Relaxed surfaces of RuTi3O8 (Pmmm)

Miller indices refer to the conventional cell with roughly a = 6.5 Å, b = 6.5 Å, c = 3.0 Å. A slab's termination, or an adsorbate's site, needn't be the most stable one. Unless it was free, the lattice is the bulk crystal's, which may come from another functional.

A (010) slab (32 O, 4 Ru and 12 Ti atoms, net moment 0.3 μB), relaxed in r2SCAN with the first 24 atoms held:
48
Lattice="6.0047 0 0 0 6.461 0 0 0 26.971" pbc="T T F"
O 1.501 3.231 6.194
O 4.503 3.231 6.194
O 0 1.208 7.222
O 3.002 1.208 7.223
Ti 0 3.231 7.239
Ti 3.002 3.231 7.239
O 0 5.253 7.222
O 3.002 5.253 7.223
Ti 1.501 0 7.491
Ti 4.504 0 7.491
O 1.501 3.231 8.723
O 4.504 3.231 8.723
O 1.501 0 9.304
O 4.504 0 9.304
Ru 0 0 10.61
Ru 3.002 0 10.61
O 0 1.974 10.61
O 3.002 1.974 10.61
Ti 1.501 3.231 10.61
Ti 4.503 3.231 10.61
O 0 4.487 10.61
O 3.002 4.487 10.61
O 1.501 0 11.886
O 4.503 0 11.886
O 1.496 3.231 12.658
O 4.509 3.231 12.658
Ti 0 3.231 13.805
Ti 3.002 3.231 13.789
Ti 1.503 0 13.945
Ti 4.501 0 13.945
O 0 1.275 13.892
O 3.002 1.274 13.878
O 0 5.186 13.892
O 3.002 5.187 13.878
O 1.512 3.231 15.17
O 4.492 3.231 15.17
O 1.515 0 15.863
O 4.489 0 15.863
Ti 1.512 3.231 16.968
Ti 4.493 3.231 16.968
Ru 0 0 17.214
Ru 3.002 0 17.294
O 0 2.017 17.258
O 3.002 2.031 17.307
O 0 4.444 17.258
O 3.002 4.43 17.307
O 1.486 0 18.382
O 4.519 0 18.382

A (010) slab with F added as an adsorbate (1 F, 32 O, 4 Ru and 12 Ti atoms, net moment 0.4 μB), relaxed in r2SCAN with the first 24 atoms held:
49
Lattice="6.0047 0 0 0 6.461 0 0 0 26.971" pbc="T T F"
O 1.485 0 6.128
O 4.52 0 6.128
Ru 3.002 0 7.232
O 0 2.022 7.221
O 3.002 2.029 7.188
O 0 4.44 7.221
O 3.002 4.432 7.188
Ru 0 0 7.292
Ti 1.51 3.231 7.492
Ti 4.494 3.231 7.492
O 1.505 0 8.629
O 4.5 0 8.629
O 1.504 3.231 9.312
O 4.5 3.231 9.312
Ti 1.501 0 10.618
Ti 4.503 0 10.618
O 0 1.262 10.618
O 3.002 1.262 10.618
Ti 0 3.231 10.618
Ti 3.002 3.231 10.618
O 0 5.199 10.618
O 3.002 5.199 10.618
O 1.501 3.231 11.886
O 4.503 3.231 11.886
O 1.502 0.001 12.574
O 4.502 0 12.558
Ru 0.027 0 13.853
Ru 2.975 0 13.854
O 3.004 1.96 13.867
O 6.002 1.96 13.866
O 3.004 4.502 13.866
O 6.003 4.502 13.865
Ti 4.505 3.231 14.048
Ti 1.502 3.231 14.062
O 1.502 0 15.117
O 4.503 0 15.101
O 4.503 3.232 15.845
O 1.501 3.232 15.852
Ti 4.506 0.003 16.93
O 3.035 1.231 17.201
O 5.973 1.231 17.2
O 3.035 5.232 17.202
O 5.974 5.232 17.201
Ti 3.009 3.231 17.365
Ti 6.002 3.231 17.365
Ti 1.504 6.459 17.398
O 1.502 3.231 18.387
O 4.505 3.231 18.397
F 1.501 0.001 19.149

A (010) slab (32 O, 4 Ru and 12 Ti atoms, net moment 0.6 μB), relaxed in r2SCAN with the first 24 atoms held:
48
Lattice="6.0047 0 0 0 6.461 0 0 0 26.971" pbc="T T F"
O 1.485 0 6.128
O 4.52 0 6.128
Ru 3.002 0 7.232
O 0 2.022 7.221
O 3.002 2.029 7.188
O 0 4.44 7.221
O 3.002 4.432 7.188
Ru 0 0 7.292
Ti 1.51 3.231 7.492
Ti 4.494 3.231 7.492
O 1.505 0 8.629
O 4.5 0 8.629
O 1.504 3.231 9.312
O 4.5 3.231 9.312
Ti 1.501 0 10.618
Ti 4.503 0 10.618
O 0 1.262 10.618
O 3.002 1.262 10.618
Ti 0 3.231 10.618
Ti 3.002 3.231 10.618
O 0 5.199 10.618
O 3.002 5.199 10.618
O 1.501 3.231 11.886
O 4.503 3.231 11.886
O 1.501 0 12.572
O 4.504 0 12.571
Ru 0 0 13.818
Ru 3.003 0 13.818
O -0.001 1.962 13.89
O 3.003 1.961 13.889
O 3.003 4.501 13.889
O 6.004 4.499 13.889
Ti 1.501 3.231 14.052
Ti 4.505 3.231 14.05
O 1.501 0 15.172
O 4.503 0 15.172
O 1.501 3.231 15.876
O 4.503 3.231 15.877
Ti 4.504 0.002 16.967
Ti 1.502 6.46 16.968
O 0 1.217 17.278
O 3.003 1.217 17.278
O 0 5.245 17.278
O 3.003 5.245 17.279
Ti 0.001 3.231 17.378
Ti 3.005 3.231 17.378
O 1.502 3.231 18.415
O 4.504 3.231 18.417
